Relaxed surfaces of InGaAs2 (Pmc21)

Miller indices refer to the conventional cell with roughly a = 4.1 Å, b = 7.2 Å, c = 6.8 Å. A slab's termination, or an adsorbate's site, needn't be the most stable one. Unless it was free, the lattice is the bulk crystal's, which may come from another functional.

A (010) slab (8 As, 4 Ga and 4 In atoms), relaxed in r2SCAN+rVV10:
16
Lattice="4.1189 0 0 0 6.8137 0 0 0 26.5225" pbc="T T F"
As 2.059 4.282 6.91
Ga 2.059 6.459 7.796
As 0 0.855 8.38
In 0 3.56 8.352
In 0 0.054 10.935
As 0 4.23 10.923
Ga 2.059 3.498 12.073
As 2.059 1.036 12.191
As 2.059 4.443 14.332
Ga 2.059 0.091 14.45
As 0 0.824 15.599
In 0 3.461 15.588
As 0 4.262 18.143
In 0 0.153 18.171
Ga 2.059 3.052 18.727
As 2.059 0.875 19.612

A (010) slab (8 As, 4 Ga and 4 In atoms), relaxed in r2SCAN+rVV10:
16
Lattice="4.1189 0 0 0 6.8137 0 0 0 26.2444" pbc="T T F"
As 0 4.066 6.919
In 0 6.489 7.693
Ga 2.059 3.573 8.237
As 2.059 1.054 8.454
As 2.059 4.417 10.569
Ga 2.059 0.066 10.735
As 0 0.835 11.868
In 0 3.473 11.853
In 0 0.066 14.392
As 0 4.242 14.376
Ga 2.059 3.472 15.51
As 2.059 1.011 15.675
As 2.059 4.461 17.791
Ga 2.059 0.166 18.008
In 0 3.083 18.552
As 0 0.659 19.326

A (110) slab (12 As, 6 Ga and 6 In atoms), relaxed in r2SCAN+rVV10:
24
Lattice="6.8137 0 0 0 8.277 0 0 0 22.7669" pbc="T T F"
As 0.923 0.118 6.95
As 0.654 4.022 6.939
In 3.083 4.109 7.686
Ga 3.113 0.023 7.823
Ga 0.186 2.034 8.311
As 4.462 1.979 8.293
In 0.16 6.246 8.276
As 4.291 6.285 8.512
As 0.849 1.994 10.708
In 3.498 2.051 10.799
As 1.03 6.305 10.782
Ga 3.496 6.246 10.875
Ga 0.089 8.258 11.892
In 0.092 4.176 11.968
As 4.437 8.2 11.985
As 4.256 4.234 12.059
As 0.884 8.219 14.255
As 1.055 4.248 14.474
Ga 3.593 4.193 14.456
In 3.567 8.258 14.491
Ga 6.52 6.204 14.944
In 6.49 2.118 15.081
As 4.061 2.206 15.828
As 4.33 6.109 15.817

A (100) slab (12 As, 6 Ga and 6 In atoms), relaxed in r2SCAN+rVV10 with the first 8 atoms held:
24
Lattice="6.8137 0 0 0 7.1794 0 0 0 24.6372" pbc="T T F"
As 0.776 2.302 11.289
In 3.408 2.363 11.289
In 0.001 4.817 11.289
As 4.182 4.877 11.289
As 4.374 1.088 13.348
Ga 0.018 1.162 13.348
Ga 3.425 6.018 13.348
As 0.967 6.091 13.348
As 0.675 2.133 7.015
As 4.081 5.047 7.015
In 3.118 2.718 7.601
In 6.525 4.461 7.601
As 4.367 1.075 9.191
Ga 0.031 1.206 9.193
Ga 3.438 5.974 9.193
As 0.961 6.104 9.191
As 0.796 2.328 15.382
As 4.203 4.852 15.382
In 3.453 2.304 15.513
In 0.046 4.875 15.513
Ga 6.593 0.784 16.969
Ga 3.186 6.396 16.969
As 4.343 1.174 17.735
As 0.936 6.006 17.735

A (120) slab (16 As, 8 Ga and 8 In atoms), relaxed in r2SCAN+rVV10:
32
Lattice="6.8137 0 0 0 10.9272 0 0 0 24.3999" pbc="T T F"
As 0.716 7.767 6.986
As 4.379 5.274 7.438
In 3.169 7.525 7.738
Ga 6.589 5.885 8.129
As 0.95 0.986 8.322
In 0.16 9.477 8.934
Ga 3.139 0.594 9.142
As 4.3 9.397 9.188
In 3.485 4.695 9.847
As 0.832 4.575 9.897
Ga 0.12 2.21 10.269
As 4.445 2.277 10.265
As 1.027 8.67 11.308
Ga 3.497 8.583 11.41
In 0.081 6.265 11.785
As 4.247 6.277 11.853
As 0.841 1.545 12.546
In 3.488 1.557 12.615
Ga 0.09 10.166 12.99
As 4.434 10.079 13.092
As 1.038 5.545 14.135
Ga 3.527 5.612 14.131
As 4.239 3.247 14.503
In 0.078 3.127 14.553
As 0.893 9.353 15.212
Ga 6.546 7.228 15.258
In 3.567 9.273 15.466
As 4.357 6.836 16.078
Ga 3.182 1.937 16.271
In 6.576 0.297 16.662
As 0.972 2.548 16.962
As 4.123 0.055 17.414

A (130) slab (20 As, 10 Ga and 10 In atoms), relaxed in r2SCAN+rVV10:
40
Lattice="6.8137 0 0 0 14.2909 0 0 0 22.8044" pbc="T T F"
As 4.386 12.93 6.947
As 0.741 1.153 6.997
As 4.14 5.783 7.143
As 0.991 8.575 7.116
In 3.213 0.814 7.673
In 6.603 6.363 7.712
Ga 6.595 13.379 7.749
Ga 3.201 7.909 7.782
As 4.443 9.47 9.167
In 3.5 11.929 9.219
In 0.087 2.322 9.271
Ga 3.509 4.797 9.313
Ga 0.118 9.435 9.251
As 0.846 11.808 9.286
As 4.261 2.432 9.438
As 1.029 4.781 9.374
Ga 0.093 5.902 11.35
As 4.432 5.87 11.319
As 0.843 8.278 11.33
In 3.494 8.321 11.339
Ga 3.5 1.221 11.454
As 1.025 1.253 11.485
In 0.087 13.093 11.465
As 4.25 13.136 11.474
As 4.436 2.342 13.43
As 0.854 4.69 13.367
Ga 0.102 2.326 13.491
In 3.494 4.801 13.534
As 4.253 9.605 13.519
In 0.093 9.485 13.586
As 1.036 11.944 13.638
Ga 3.525 11.979 13.554
Ga 6.608 13.505 15.023
In 3.196 0.76 15.092
In 6.62 6.309 15.131
Ga 3.188 8.034 15.055
As 0.733 1.34 15.661
As 4.398 12.839 15.688
As 4.148 5.97 15.807
As 0.979 8.483 15.858

A (100) slab (24 As, 12 Ga and 12 In atoms), relaxed in r2SCAN+rVV10:
48
Lattice="6.8137 0 0 0 14.3587 0 0 0 26.6966" pbc="T T F"
As 0.711 9.319 7.047
As 4.118 12.219 7.047
In 3.135 9.915 7.671
In 6.542 11.623 7.671
As 4.353 1.245 8.903
As 0.946 5.934 8.903
Ga 0.171 8.248 9.193
As 4.456 8.225 9.179
As 1.049 13.313 9.179
Ga 3.578 13.29 9.193
Ga 6.546 0.899 9.733
Ga 3.139 6.28 9.733
In 3.482 2.283 11.136
In 0.075 4.896 11.136
As 0.835 2.34 11.338
As 4.241 4.839 11.338
As 0.846 9.46 11.262
In 3.499 9.546 11.313
In 0.092 11.992 11.313
As 4.253 12.078 11.262
As 4.433 1.098 13.299
As 1.026 6.081 13.299
Ga 0.087 8.348 13.314
Ga 3.494 13.19 13.314
Ga 0.087 1.168 13.382
Ga 3.494 6.011 13.382
As 4.433 8.278 13.398
As 1.026 13.261 13.398
As 0.846 2.28 15.435
In 3.499 2.367 15.384
In 0.092 4.813 15.384
As 4.253 4.899 15.435
As 0.835 9.519 15.359
As 4.241 12.019 15.359
In 3.482 9.462 15.56
In 0.075 12.076 15.56
Ga 6.546 8.078 16.964
Ga 3.139 13.46 16.964
As 4.456 1.045 17.518
Ga 0.171 1.069 17.503
As 1.049 6.134 17.518
Ga 3.578 6.111 17.503
As 4.353 8.425 17.794
As 0.946 13.113 17.794
In 3.135 2.736 19.025
In 6.542 4.443 19.025
As 0.711 2.14 19.649
As 4.118 5.04 19.649
